Relaxed point defects in Mg3ZnO4 (Pm-3m)

Each is one defect in a periodic cell, named by the atoms that it adds and removes. Nearby atoms may have rearranged, and its site needn't be the most stable one. Unless it was free, the lattice is the bulk crystal's, which may come from another functional.

Sn in place of one Zn atom (Mg36O48SnZn11), loosely relaxed in r2SCAN:
96
Lattice="4.2227 8.4454 4.2227 4.2227 4.2227 -8.4454 -4.2227 8.4454 -4.2227" pbc="T T T"
O -0.004 12.668 -10.383
O 2.094 8.462 -8.45
O -0.002 10.542 -8.427
Mg 2.106 10.559 -8.44
Zn -0.009 12.664 -8.381
O 2.129 12.667 -8.432
Mg 2.108 14.775 -8.44
O 2.094 16.872 -8.447
O 0.017 8.441 -6.352
O 4.208 12.666 -6.353
Mg 2.069 4.225 -6.295
O 2.115 6.336 -6.337
Mg 4.221 6.375 -6.295
Mg 2.115 8.455 -6.343
O 4.221 8.462 -6.318
Mg 0.003 10.549 -6.331
O -2.117 10.551 -6.331
O 2.108 10.563 -6.332
Mg 4.214 10.559 -6.334
O 0.001 12.664 -6.333
Mg 2.114 12.672 -6.337
O 2.108 14.78 -6.335
Mg 4.215 14.774 -6.331
Mg 2.118 16.887 -6.341
O 4.225 16.871 -6.32
Mg 4.22 18.958 -6.293
Mg 2.112 2.111 -4.223
O 2.093 4.219 -4.206
O 0.017 6.319 -4.228
Mg 2.114 6.326 -4.218
O 4.219 6.353 -4.205
O -1.937 8.446 -4.229
Zn 0.064 8.441 -4.231
O 2.113 8.441 -4.224
Zn 4.22 8.445 -4.221
O 4.203 10.536 -4.224
Mg 6.293 10.513 -4.222
Mg -2.07 10.599 -4.225
O 0.019 10.575 -4.226
Mg 2.111 10.555 -4.223
Zn 0.002 12.667 -4.226
O 2.109 12.669 -4.225
Zn 4.159 12.67 -4.217
O 6.162 12.665 -4.222
O 0.001 14.76 -4.243
Mg 2.106 14.785 -4.229
O 4.203 14.792 -4.222
Mg 6.292 14.82 -4.224
O 2.126 16.893 -4.243
Zn 4.223 16.89 -4.225
Mg 0 14.736 -2.153
Mg 2.151 16.888 -2.154
O -0.003 4.241 -2.129
Mg 2.104 4.225 -2.109
O -2.116 6.339 -2.114
Mg 0.005 6.338 -2.119
O 2.113 6.332 -2.112
Mg 4.222 6.333 -2.113
Mg -2.071 8.445 -2.072
O 0.014 8.446 -2.095
Mg 2.108 8.441 -2.111
O 4.221 8.447 -2.114
O 2.11 10.55 -2.115
O -2.115 10.552 -2.115
Mg 0.005 10.553 -2.116
Mg 4.215 10.562 -2.119
O 6.334 10.56 -2.116
O 0 12.65 -2.13
Mg 2.106 12.657 -2.105
O 4.203 12.67 -2.096
O 2.107 14.777 -2.11
Mg 4.223 14.777 -2.114
Zn 4.229 8.447 -0.066
O 0 2.28 -0.001
O 2.127 4.24 -0.003
Zn -0.003 4.284 -0.003
O -0.002 6.335 -0.004
Mg 2.113 6.336 -0.008
Zn -0.001 8.445 -0.001
O 2.092 8.444 -0.016
O 0.001 10.556 0
Mg 2.116 10.553 -0.007
O 4.225 10.569 -0.022
Zn 0.002 12.607 0
O 2.127 12.65 0.002
Zn 4.222 12.667 -0.001
O -0.003 14.609 -0.003
Mg 2.152 14.737 -0.001
O 4.224 8.444 1.936
Mg 2.111 4.22 2.109
O 2.112 6.335 2.112
Mg 2.069 8.444 2.069
O 2.111 10.55 2.112
Mg 4.22 10.598 2.067
Mg 2.111 12.667 2.11
Sn 4.221 8.444 4.22

Sn in place of one Zn atom (Mg36O48SnZn11, charge +1, atomic moments summing to 0.9 μB), relaxed in r2SCAN:
96
Lattice="4.2227 8.4454 4.2227 4.2227 4.2227 -8.4454 -4.2227 8.4454 -4.2227" pbc="T T T"
O -0.003 12.667 -10.508
O 2.11 8.455 -8.448
O -0.003 10.554 -8.438
Mg 2.11 10.56 -8.438
Zn -0.004 12.666 -8.399
O 2.11 12.667 -8.439
Mg 2.109 14.776 -8.439
O 2.107 16.881 -8.448
O 2.116 6.326 -6.34
Mg 4.222 6.384 -6.285
O 0.007 8.442 -6.34
Mg 2.112 8.449 -6.335
O 4.223 8.456 -6.332
O -2.114 10.555 -6.33
Mg 0.009 10.555 -6.333
O 2.113 10.553 -6.334
Mg 4.217 10.561 -6.334
O -0.004 12.665 -6.328
Mg 2.108 12.663 -6.334
O 4.213 12.669 -6.335
O 2.109 14.772 -6.335
Mg 4.214 14.776 -6.336
Mg 2.11 16.876 -6.338
O 4.223 16.881 -6.335
Mg 4.222 18.952 -6.286
O 2.106 4.22 -4.215
O 0.007 6.331 -4.226
Mg 2.112 6.332 -4.216
O 4.221 6.333 -4.216
O -2.061 8.443 -4.227
Zn 0.048 8.443 -4.227
O 2.118 8.442 -4.226
Zn 4.216 8.445 -4.218
Mg 6.282 10.507 -4.226
Mg -2.062 10.605 -4.223
O 0.006 10.556 -4.225
Mg 2.11 10.556 -4.225
O 4.214 10.556 -4.223
Zn 0.005 12.667 -4.23
O 2.104 12.67 -4.222
Zn 4.174 12.668 -4.221
O 6.282 12.669 -4.222
O -0.001 14.778 -4.231
Mg 2.108 14.78 -4.232
O 4.212 14.781 -4.222
Mg 6.283 14.83 -4.224
O 2.115 16.893 -4.234
Zn 4.223 16.89 -4.225
Mg 0 14.727 -2.163
Mg 2.159 16.892 -2.162
O -0.003 4.231 -2.113
Mg 2.11 4.233 -2.111
O -2.116 6.339 -2.117
Mg 0.009 6.336 -2.113
O 2.114 6.338 -2.114
Mg 4.223 6.333 -2.112
Mg -2.063 8.445 -2.063
O 0.006 8.443 -2.113
Mg 2.111 8.447 -2.114
O 4.224 8.447 -2.12
O -2.117 10.551 -2.117
Mg 0.006 10.551 -2.114
O 2.11 10.557 -2.116
Mg 4.213 10.557 -2.115
O 6.337 10.554 -2.119
O -0.002 12.656 -2.116
Mg 2.108 12.661 -2.113
O 4.213 12.67 -2.108
Mg 6.284 12.663 -2.064
O 2.106 14.784 -2.109
Mg 4.222 14.778 -2.113
O -0.001 2.16 -0.001
O 2.114 4.231 0
Zn 0.002 4.267 0.002
O -0.001 6.342 -0.001
Mg 2.111 6.336 -0.009
Zn -0.001 8.445 -0.001
O 2.111 8.444 -0.009
Zn 4.225 8.445 -0.049
O -0.001 10.548 -0.002
Mg 2.11 10.551 -0.011
O 4.223 10.558 -0.01
Mg 6.333 10.556 -0.001
Zn -0.004 12.623 -0.004
O 2.111 12.656 0
Zn 4.221 12.667 0
O -0.002 14.729 -0.001
Mg 2.159 14.727 -0.001
Mg 2.11 4.222 2.11
O 2.117 6.339 2.114
Mg 2.059 8.444 2.06
O 4.223 8.444 2.059
O 2.115 10.551 2.114
Mg 4.223 10.605 2.06
Mg 2.11 12.668 2.11
Sn 4.222 8.445 4.222

Sn in place of one Zn atom (Mg36O48SnZn11, charge +2), loosely relaxed in HSE06:
96
Lattice="4.2227 8.4454 4.2227 4.2227 4.2227 -8.4454 -4.2227 8.4454 -4.2227" pbc="T T T"
O -0.002 12.665 -10.621
O 2.123 16.889 -8.451
O 2.121 8.446 -8.448
O -0.003 10.563 -8.447
Mg 2.112 10.56 -8.438
Zn 0 12.667 -8.392
O 2.094 12.665 -8.448
Mg 2.11 14.774 -8.44
O 2.118 6.326 -6.344
Mg 4.222 6.385 -6.284
O -0.001 8.443 -6.326
O 4.225 8.446 -6.348
Mg 2.114 8.454 -6.333
O -2.121 10.548 -6.327
Mg 0.006 10.558 -6.332
O 2.109 10.558 -6.334
Mg 4.215 10.561 -6.335
O -0.006 12.666 -6.318
Mg 2.107 12.668 -6.332
O 4.223 12.67 -6.32
O 2.11 14.778 -6.334
Mg 4.213 14.775 -6.337
Mg 2.108 16.882 -6.339
O 4.223 16.889 -6.346
Mg 4.222 18.95 -6.285
O 2.12 4.22 -4.224
O -0.001 6.34 -4.226
Mg 2.114 6.336 -4.217
O 4.224 6.317 -4.228
O -2.177 8.442 -4.226
Zn 0.054 8.444 -4.223
O 2.128 8.443 -4.229
Zn 4.218 8.445 -4.22
O -0.005 10.539 -4.222
Mg 6.282 10.505 -4.225
Mg -2.06 10.608 -4.223
Mg 2.111 10.556 -4.224
O 4.226 10.572 -4.226
Zn 0.003 12.667 -4.228
O 2.093 12.669 -4.219
Zn 4.167 12.667 -4.225
O 6.396 12.67 -4.223
Sn 8.443 12.666 -4.222
O -0.003 14.795 -4.22
Mg 2.107 14.776 -4.231
O 4.221 14.772 -4.222
Mg 6.282 14.831 -4.224
O 2.101 16.892 -4.224
Zn 4.221 16.89 -4.224
Mg -0.002 14.726 -2.164
Mg 2.162 16.89 -2.164
O -0.002 4.223 -2.103
Mg 2.113 4.23 -2.11
O -2.12 6.339 -2.12
Mg 0.008 6.337 -2.111
O 2.112 6.334 -2.114
Mg 4.222 6.333 -2.113
Mg -2.061 8.443 -2.061
O -0.002 8.442 -2.129
Mg 2.114 8.444 -2.116
O 4.227 8.446 -2.13
O -2.121 10.546 -2.121
Mg 0.006 10.551 -2.113
O 2.111 10.554 -2.114
Mg 4.215 10.554 -2.117
O 6.341 10.564 -2.121
O -0.004 12.665 -2.101
Mg 2.108 12.658 -2.116
O 4.222 12.669 -2.122
Mg 6.283 12.667 -2.062
O 2.102 14.786 -2.104
Mg 4.222 14.778 -2.113
Zn 4.221 8.445 -0.056
O -0.001 2.048 -0.002
O 2.098 4.223 0.002
Zn 0.001 4.279 0
Mg 2.111 6.338 -0.008
O -0.001 6.357 -0.002
Zn -0.001 8.444 -0.002
O 2.127 8.446 0
O -0.001 10.531 -0.002
O 4.224 10.549 -0.002
Mg 2.109 10.552 -0.01
Mg 6.333 10.556 -0.001
Zn -0.002 12.609 -0.003
O 2.101 12.665 -0.001
Zn 4.223 12.667 -0.002
Mg 2.162 14.726 -0.001
O 0 14.84 -0.001
Mg 2.111 4.221 2.11
O 2.118 6.343 2.118
Mg 2.059 8.445 2.059
O 2.118 10.549 2.118
Mg 4.221 10.608 2.059
Mg 2.111 12.667 2.11
O 4.223 8.447 2.175

Sn in place of one Zn atom (Mg36O48SnZn11), relaxed in HSE06:
96
Lattice="4.2227 8.4454 4.2227 4.2227 4.2227 -8.4454 -4.2227 8.4454 -4.2227" pbc="T T T"
O -0.004 12.669 -10.399
O 2.097 8.462 -8.45
Mg 2.069 6.375 -8.446
O -0.004 10.542 -8.431
Mg 2.105 10.559 -8.439
Zn -0.004 12.664 -8.392
O 2.131 12.668 -8.434
Mg 2.104 14.775 -8.439
O 2.09 16.871 -8.446
O 4.209 12.666 -6.356
O 2.116 6.333 -6.338
Mg 4.221 6.377 -6.293
O 0.017 8.441 -6.35
Mg 2.114 8.454 -6.342
O 4.221 8.463 -6.316
Mg 0.007 10.549 -6.334
O -2.115 10.553 -6.33
O 2.111 10.561 -6.333
Mg 4.214 10.558 -6.33
O 0.002 12.664 -6.34
Mg 2.115 12.669 -6.339
O 2.108 14.777 -6.336
Mg 4.215 14.774 -6.33
Mg 2.116 16.884 -6.339
O 4.225 16.871 -6.322
Mg 4.221 18.958 -6.294
O 2.096 4.218 -4.207
O 0.015 6.32 -4.227
Mg 2.112 6.326 -4.216
O 4.217 6.353 -4.205
O -1.953 8.448 -4.227
Zn 0.054 8.442 -4.227
O 2.106 8.441 -4.222
Zn 4.214 8.444 -4.216
O 4.203 10.536 -4.219
Mg 6.291 10.511 -4.223
Mg -2.069 10.6 -4.225
O 0.019 10.575 -4.23
Mg 2.111 10.556 -4.224
Zn 0.007 12.667 -4.232
O 2.115 12.671 -4.227
Zn 4.168 12.67 -4.221
O 6.175 12.664 -4.222
O 0.004 14.759 -4.243
Mg 2.109 14.785 -4.232
O 4.206 14.792 -4.221
O 2.125 16.894 -4.241
Zn 4.223 16.89 -4.225
Mg -0.001 2.154 -2.154
Mg 0 14.735 -2.155
Mg 2.153 16.889 -2.154
O -0.004 4.24 -2.126
Mg 2.105 4.228 -2.109
O -2.116 6.339 -2.116
Mg 0.006 6.337 -2.118
O 2.112 6.335 -2.112
Mg 4.222 6.333 -2.113
Mg -2.071 8.445 -2.072
O 0.012 8.446 -2.092
Mg 2.107 8.443 -2.109
O 4.22 8.448 -2.108
O -2.115 10.552 -2.115
Mg 0.007 10.553 -2.119
O 2.109 10.552 -2.115
Mg 4.213 10.562 -2.114
O 6.335 10.559 -2.118
O -0.001 12.649 -2.133
Mg 2.107 12.658 -2.107
O 4.205 12.671 -2.099
Mg 6.292 12.669 -2.071
O 2.105 14.779 -2.111
Mg 4.222 14.778 -2.113
Zn 4.225 8.447 -0.055
O 0.002 2.27 0
O 2.13 4.241 -0.002
Zn -0.001 4.279 -0.001
O 0 6.332 -0.001
Mg 2.117 6.337 -0.009
Zn -0.001 8.444 -0.001
O 2.089 8.444 -0.015
O -0.001 10.557 -0.002
Mg 2.116 10.552 -0.008
O 4.225 10.569 -0.018
Mg 6.333 10.555 -0.001
Zn -0.001 12.61 -0.002
O 2.124 12.649 0.001
Zn 4.221 12.667 -0.001
O -0.004 14.619 -0.004
Mg 2.152 14.736 -0.002
O 4.224 8.443 1.952
Mg 2.11 4.221 2.11
O 2.113 6.337 2.113
Mg 2.07 8.444 2.069
O 2.113 10.55 2.113
Mg 2.111 12.667 2.109
Sn 4.221 8.444 4.221

Sn in place of one Zn atom (Mg36O48SnZn11, charge +1, atomic moments summing to 0.9 μB), relaxed in HSE06:
96
Lattice="4.2227 8.4454 4.2227 4.2227 4.2227 -8.4454 -4.2227 8.4454 -4.2227" pbc="T T T"
O -0.002 12.667 -10.516
Mg 2.061 6.384 -8.446
O 2.109 8.453 -8.448
O -0.003 10.553 -8.44
Mg 2.111 10.558 -8.438
Zn -0.001 12.667 -8.406
O 2.114 12.667 -8.441
Mg 2.109 14.777 -8.439
O 2.107 16.881 -8.448
O 2.117 6.327 -6.34
Mg 4.221 6.384 -6.285
O 0.006 8.442 -6.337
Mg 2.111 8.452 -6.334
O 4.223 8.454 -6.332
O -2.117 10.552 -6.329
Mg 0.008 10.556 -6.335
O 2.111 10.556 -6.334
Mg 4.214 10.558 -6.334
O -0.002 12.665 -6.332
Mg 2.11 12.666 -6.335
O 4.216 12.668 -6.338
O 2.11 14.776 -6.336
Mg 4.214 14.777 -6.336
Mg 2.109 16.88 -6.337
O 4.223 16.882 -6.334
Mg 4.222 18.951 -6.287
O 2.108 4.22 -4.217
O 0.006 6.331 -4.226
Mg 2.111 6.333 -4.215
O 4.221 6.334 -4.217
O -2.07 8.444 -4.226
Zn 0.04 8.444 -4.224
O 2.114 8.442 -4.225
Zn 4.213 8.444 -4.216
Mg 6.283 10.506 -4.224
Mg -2.062 10.606 -4.224
O 0.005 10.557 -4.226
Mg 2.11 10.556 -4.224
O 4.215 10.554 -4.223
Zn 0.008 12.667 -4.233
O 2.107 12.669 -4.223
Zn 4.181 12.668 -4.225
O 6.291 12.668 -4.223
O 0 14.777 -4.231
Mg 2.109 14.779 -4.233
O 4.214 14.781 -4.222
O 2.113 16.892 -4.232
Zn 4.222 16.89 -4.224
Mg 0 2.16 -2.162
Mg 0 14.728 -2.163
Mg 2.159 16.89 -2.162
O -0.002 4.23 -2.115
Mg 2.111 4.231 -2.112
O -2.117 6.339 -2.118
Mg 0.008 6.335 -2.112
O 2.112 6.336 -2.113
Mg 4.222 6.333 -2.113
Mg -2.063 8.444 -2.064
O 0.005 8.444 -2.11
Mg 2.111 8.445 -2.113
O 4.223 8.447 -2.116
O -2.118 10.549 -2.118
Mg 0.007 10.554 -2.114
O 2.11 10.555 -2.114
Mg 4.213 10.556 -2.114
O 6.338 10.559 -2.119
O -0.002 12.658 -2.116
Mg 2.109 12.659 -2.114
O 4.214 12.669 -2.111
Mg 6.284 12.666 -2.064
O 2.104 14.784 -2.108
Mg 4.222 14.778 -2.113
O 0 2.154 -0.001
O 2.114 4.23 0
Zn 0 4.265 -0.001
O -0.001 6.341 -0.001
Mg 2.112 6.334 -0.009
Zn -0.001 8.444 -0.001
O 2.108 8.444 -0.007
Zn 4.222 8.445 -0.042
O -0.001 10.547 -0.002
Mg 2.11 10.554 -0.01
O 4.224 10.558 -0.009
Mg 6.333 10.556 -0.002
Zn -0.002 12.624 -0.002
O 2.112 12.658 0
Zn 4.222 12.667 -0.002
O -0.002 14.735 -0.002
Mg 2.159 14.728 -0.002
Mg 2.11 4.222 2.11
O 2.116 6.34 2.115
Mg 2.061 8.445 2.061
O 4.223 8.445 2.068
O 2.116 10.55 2.115
Mg 2.11 12.667 2.11
Sn 4.222 8.444 4.222

Ga in place of one Mg atom (GaMg35O48Zn12, charge -1), loosely relaxed in r2SCAN:
96
Lattice="4.2227 8.4454 4.2227 4.2227 4.2227 -8.4454 -4.2227 8.4454 -4.2227" pbc="T T T"
Zn 0.009 12.687 -12.646
O 0.009 12.442 -10.559
Mg -2.087 10.554 -8.46
Zn 0.007 12.685 -8.467
Mg 2.13 6.333 -8.441
Zn 0.012 8.43 -8.433
O 2.122 8.439 -8.446
Zn 4.233 8.423 -8.426
O 0.014 10.528 -8.435
Mg 2.121 10.554 -8.449
O 2.118 12.669 -8.449
Mg 2.112 14.775 -8.45
O 2.119 16.884 -8.449
O -2.088 10.558 -6.36
Mg 2.126 4.221 -6.336
O 1.916 6.33 -6.333
Ga 4.235 6.332 -6.337
Mg 2.126 8.44 -6.335
Mg -2.111 8.455 -6.336
O -0.011 8.458 -6.331
O 4.233 8.667 -6.335
Mg 0.01 10.558 -6.34
O 2.107 10.578 -6.34
Mg 4.231 10.632 -6.337
O 0.005 12.652 -6.311
Mg 2.107 12.675 -6.337
O 4.233 12.685 -6.335
Mg 0.001 14.769 -6.263
O 2.131 14.775 -6.314
Mg 4.23 14.777 -6.336
Mg 2.107 16.874 -6.337
O 4.231 16.869 -6.335
Mg 4.234 18.921 -6.334
Zn 0.007 4.238 -4.233
O 2.12 4.22 -4.229
Mg -2.115 6.331 -4.213
O -0.013 6.338 -4.21
Mg 2.125 6.331 -4.227
O -2.108 8.443 -4.226
Zn 0.007 8.443 -4.225
O 2.124 8.443 -4.224
Zn 4.231 8.42 -4.247
O 0.031 10.547 -4.239
Mg -2.106 10.554 -4.223
Mg 2.132 10.554 -4.238
O 4.232 10.579 -4.21
Mg 6.342 10.554 -4.224
Zn 0.01 12.647 -4.213
O 2.123 12.668 -4.221
Zn 4.234 12.679 -4.213
O 6.343 12.67 -4.224
O 0.009 14.77 -4.209
Mg 2.122 14.776 -4.221
O 4.217 14.777 -4.238
O 2.119 16.884 -4.226
O 4.229 6.331 -4.003
Mg -2.089 4.21 -2.113
O 0.015 4.233 -2.136
Mg 2.122 4.22 -2.113
O -2.089 6.306 -2.111
Mg 0.007 6.327 -2.109
O 2.103 6.328 -2.089
Mg -2.107 8.442 -2.115
O 0.029 8.428 -2.118
Mg 2.129 8.431 -2.115
O 4.226 8.453 -2.09
Mg 0.072 10.547 -2.12
O 6.33 10.527 -2.115
O -1.898 10.553 -2.115
O 2.133 10.551 -2.116
Mg 4.238 10.55 -2.117
Mg -2.109 12.664 -2.114
O 0.028 12.678 -2.117
Mg 2.12 12.666 -2.114
O 4.21 12.653 -2.108
Mg 0.008 14.781 -2.109
O 2.11 14.781 -2.111
Mg 4.17 14.784 -2.108
O 0.014 2.108 -0.223
O 2.121 4.22 0.002
Mg 2.106 6.332 0.01
O 0.005 6.356 -0.013
O 2.12 8.447 -0.002
Zn 4.229 8.444 -0.002
Zn 0.005 8.452 -0.014
O 0.024 10.554 0.01
Mg 2.12 10.554 -0.005
O 4.233 10.561 -0.018
Zn 0.003 12.654 -0.01
O 2.115 12.662 -0.006
O 0.007 14.752 -0.017
Mg 4.237 10.561 2.036
O 2.137 6.357 2.112
O 4.237 8.433 2.087
Mg 2.134 8.455 2.11
O 2.106 10.555 2.089

Ga in place of one Mg atom (GaMg77O104Zn26, charge +1), relaxed in r2SCAN:
208
Lattice="12.6681 4.2227 0 0 12.6681 -4.2227 4.2227 0 12.6681" pbc="T T T"
Mg 2.111 8.441 -2.112
O 4.218 8.446 -2.111
Mg 6.332 8.445 -2.11
O 2.099 10.564 -2.111
Mg 4.224 10.553 -2.111
O 6.333 10.557 -2.11
Mg 8.445 10.557 -2.11
O 10.559 10.552 -2.109
Mg 2.125 12.653 -2.111
O 4.215 12.677 -2.112
Mg 6.338 12.666 -2.111
O 8.45 12.669 -2.111
Mg 10.557 12.664 -2.112
O 12.668 12.662 -2.111
Mg 8.446 14.777 -2.112
O 10.568 14.787 -2.111
Mg 12.668 14.755 -2.112
Mg 2.126 2.111 -0.014
O 4.215 2.11 0.01
O 2.102 4.216 0.005
Zn 4.226 4.226 -0.004
O 6.334 4.223 0.003
Zn 8.445 4.223 -0.002
O 10.568 4.228 0.006
Mg 2.112 6.336 -0.002
O 4.218 6.331 0.002
Mg 6.33 6.335 0.001
O 8.453 6.335 0.012
Mg 10.545 6.333 -0.013
O 2.107 8.445 0
Zn 4.222 8.445 -0.001
O 6.334 8.444 0.002
Zn 8.445 8.449 0
O 10.566 8.439 0.007
Zn 12.667 8.47 -0.026
O 12.667 10.55 0.01
Mg 2.114 10.554 0.002
O 4.22 10.558 -0.002
Mg 6.334 10.556 0
O 8.448 10.554 0.003
Mg 10.554 10.559 -0.001
O 2.103 12.674 -0.006
Zn 4.227 12.665 0.002
O 6.334 12.669 -0.002
Zn 8.446 12.668 0
O 10.561 12.668 0
Zn 12.668 12.667 0
O 8.449 14.782 -0.003
Mg 10.554 14.777 0.002
O 12.668 14.786 -0.01
O 12.669 6.333 0.083
O 2.045 2.111 2.111
Mg 4.247 2.111 2.11
O 6.339 2.113 2.111
Mg 2.123 4.236 2.111
O 4.213 4.212 2.111
Mg 6.334 4.223 2.111
O 8.455 4.233 2.111
Mg 10.545 4.208 2.112
O 12.669 4.305 2.112
O 2.099 6.327 2.111
Mg 4.221 6.336 2.112
O 6.328 6.332 2.112
Mg 8.42 6.335 2.112
O 10.622 6.334 2.112
Ga 12.667 6.334 2.112
Mg 2.111 8.449 2.112
O 4.218 8.445 2.111
Mg 6.33 8.446 2.111
O 8.452 8.435 2.112
O 12.667 8.363 2.112
Mg 10.543 8.46 2.113
O 10.568 10.549 2.112
O 2.108 10.561 2.109
Mg 4.223 10.557 2.111
O 6.334 10.555 2.111
Mg 8.443 10.559 2.112
Mg 12.668 10.58 2.112
Mg 2.115 12.667 2.114
O 4.221 12.67 2.107
Mg 6.336 12.667 2.11
O 8.448 12.667 2.111
Mg 10.555 12.672 2.113
O 12.667 12.674 2.11
O 10.559 14.783 2.11
Mg 12.667 14.778 2.116
O 12.668 6.334 4.141
Mg 2.124 2.111 4.236
O 4.215 2.111 4.21
Mg 6.337 2.111 4.222
O 2.101 4.217 4.217
Zn 4.224 4.227 4.224
O 6.334 4.222 4.219
Zn 8.443 4.221 4.222
O 10.566 4.229 4.217
Zn 12.668 4.198 4.25
Mg 2.113 6.339 4.225
O 4.218 6.333 4.219
Mg 6.33 6.334 4.223
O 8.452 6.334 4.212
Mg 10.543 6.335 4.238
O 6.333 8.444 4.221
Zn 8.441 8.449 4.227
O 10.565 8.44 4.218
Zn 4.222 8.452 4.222
O 4.222 10.561 4.223
Mg 6.334 10.557 4.222
O 8.447 10.555 4.222
Mg 10.554 10.56 4.226
O 12.667 10.553 4.213
Zn 4.229 12.667 4.219
O 6.334 12.669 4.223
Zn 8.446 12.667 4.227
O 10.558 12.668 4.223
Zn 12.668 12.675 4.225
O 14.777 12.67 4.221
Mg 10.555 14.78 4.225
O 12.668 14.784 4.223
Mg 14.779 14.782 4.223
Zn 12.668 8.473 4.251
Mg 4.225 2.111 6.332
O 6.334 2.111 6.33
Mg 8.446 2.11 6.335
O 4.22 4.219 6.328
Mg 6.334 4.222 6.332
O 8.447 4.224 6.331
Mg 10.553 4.222 6.338
O 12.668 4.234 6.33
Mg 4.222 6.334 6.332
O 6.334 6.332 6.331
Mg 8.442 6.333 6.336
O 10.567 6.335 6.328
O 14.768 6.334 6.325
O 4.221 8.446 6.333
Mg 6.333 8.443 6.333
O 8.446 8.443 6.333
Mg 10.553 8.447 6.339
O 12.667 8.435 6.331
Mg 14.781 8.447 6.336
Mg 4.222 10.553 6.33
O 6.332 10.557 6.335
Mg 8.445 10.555 6.335
O 10.558 10.555 6.334
Mg 12.668 10.561 6.339
O 14.776 10.554 6.332
O 4.224 12.678 6.339
Mg 6.337 12.665 6.331
O 8.443 12.669 6.338
Mg 10.557 12.669 6.336
O 12.668 12.668 6.334
Mg 14.779 12.668 6.333
O 10.556 14.78 6.337
Mg 12.668 14.78 6.336
O 14.782 14.782 6.336
Mg 12.667 6.334 6.359
O 4.221 2.111 8.439
Mg 6.335 2.111 8.44
O 8.443 2.111 8.447
Zn 4.222 4.224 8.438
O 6.332 4.22 8.444
Zn 8.445 4.221 8.445
O 10.558 4.224 8.446
O 14.781 4.226 8.446
O 4.222 6.329 8.444
Mg 6.333 6.332 8.444
O 8.446 6.333 8.444
Mg 14.78 6.333 8.445
Zn 4.222 8.441 8.437
O 6.33 8.444 8.446
Zn 8.439 8.443 8.445
O 10.557 8.443 8.446
O 14.779 8.442 8.445
Mg 6.336 10.552 8.443
O 8.443 10.556 8.448
Mg 10.557 10.555 8.447
O 12.669 10.554 8.446
Mg 14.779 10.555 8.445
Zn 4.228 12.642 8.421
Zn 8.448 12.658 8.444
O 10.557 12.668 8.447
Zn 12.668 12.667 8.447
O 14.782 12.667 8.446
Mg 10.559 14.778 8.445
O 12.672 14.782 8.448
Mg 14.778 14.776 8.443
Zn 12.668 4.222 8.451
Mg 10.555 6.334 8.451
O 12.67 6.334 8.452
Zn 12.666 8.447 8.452
O 4.224 10.561 8.455
O 6.327 12.672 8.452
Mg 4.223 2.111 10.532
O 6.323 2.11 10.564
Mg 8.448 2.111 10.556
O 4.222 4.211 10.56
Mg 6.336 4.223 10.553
O 8.443 4.22 10.56
Mg 10.556 4.223 10.558
O 12.671 4.226 10.562
Mg 14.778 4.22 10.555
Mg 4.222 6.335 10.551
O 6.331 6.33 10.558
Mg 8.444 6.334 10.556
O 10.556 6.333 10.562
Mg 12.665 6.335 10.559
O 14.791 6.333 10.566
O 12.67 8.443 10.562
Mg 14.777 8.446 10.554

Ga in place of one Mg atom (GaMg35O48Zn12, charge +1), loosely relaxed in HSE06:
96
Lattice="4.2227 8.4454 4.2227 4.2227 4.2227 -8.4454 -4.2227 8.4454 -4.2227" pbc="T T T"
O 2.104 10.556 -10.557
O 0.002 12.758 -10.557
O 2.037 14.774 -10.56
O 0.002 10.556 -8.453
O 2.106 12.669 -8.453
O 2.106 16.883 -8.453
O 4.225 6.333 -8.352
O 2.122 8.441 -8.442
Mg 2.113 10.555 -8.447
O 4.224 10.552 -8.442
Zn 0.002 12.642 -8.423
Mg 2.125 14.776 -8.433
O 4.223 19.001 -8.44
O 2.194 6.334 -6.335
Ga 4.227 6.331 -6.335
O 0.005 8.435 -6.335
O 4.223 8.35 -6.337
Mg 2.098 8.459 -6.335
O 6.327 10.546 -6.332
O -2.118 10.554 -6.331
Mg 0.001 10.55 -6.332
O 2.121 10.551 -6.337
Mg 4.226 10.573 -6.336
O 0.001 12.67 -6.338
Mg 2.115 12.669 -6.335
O 4.224 12.671 -6.335
Mg 0.001 14.776 -6.319
O 2.101 14.778 -6.341
Mg 4.224 14.777 -6.335
Mg 2.115 16.889 -6.335
O 4.225 16.885 -6.337
Mg 4.223 18.984 -6.337
O 4.222 6.332 -4.317
O 2.12 4.225 -4.228
O 0.006 6.332 -4.232
Mg 2.098 6.331 -4.21
O -2.115 8.445 -4.221
Zn 0.002 8.443 -4.224
O 2.12 8.439 -4.229
Zn 4.224 8.467 -4.201
Mg -2.096 10.552 -4.239
O -0.003 10.554 -4.217
Mg 2.113 10.557 -4.225
O 4.226 10.551 -4.233
Mg 6.336 10.555 -4.222
Zn 0.003 12.667 -4.222
O 2.113 12.665 -4.226
Zn 4.224 12.667 -4.225
O 6.344 12.672 -4.22
O -0.001 14.776 -4.222
Mg 2.11 14.777 -4.223
O 4.228 14.778 -4.215
Mg 6.322 14.778 -4.239
O 2.113 16.889 -4.224
Zn 4.224 16.886 -4.226
O 0.003 4.215 -2.111
Mg 2.113 4.219 -2.114
Mg 0 6.334 -2.117
O 2.119 6.331 -2.117
Mg -2.097 8.426 -2.114
O -0.004 8.45 -2.114
Mg 2.112 8.443 -2.111
O 4.225 8.433 -2.118
Mg 0.019 10.554 -2.112
O 2.117 10.552 -2.117
Mg 4.225 10.557 -2.11
O 6.345 10.561 -2.113
Mg -2.097 12.677 -2.114
O -0.005 12.655 -2.112
Mg 2.113 12.665 -2.113
O 4.231 12.676 -2.115
Mg 6.323 12.653 -2.114
Mg 0.004 14.773 -2.117
O 2.112 14.777 -2.11
Mg 4.211 14.776 -2.114
Mg 2.111 16.888 -2.115
Zn 0.002 4.245 -0.026
O 2.107 4.214 0
Mg 2.115 6.332 0.002
Zn 0.002 8.445 0
O 2.114 8.441 -0.002
Zn 4.225 8.442 -0.001
O -0.004 10.553 -0.01
Mg 2.114 10.553 -0.004
O 4.226 10.554 -0.004
Mg 6.333 10.553 -0.003
Zn 0.003 12.663 -0.002
O 2.114 12.665 -0.002
Zn 4.224 12.664 -0.004
Mg 2.113 14.774 -0.001
Zn 0.003 16.864 -0.025
Mg 2.11 8.441 2.108
O 4.221 8.451 2.116
O 2.123 10.552 2.114
Mg 4.224 10.554 2.094
Mg 2.112 12.661 2.108
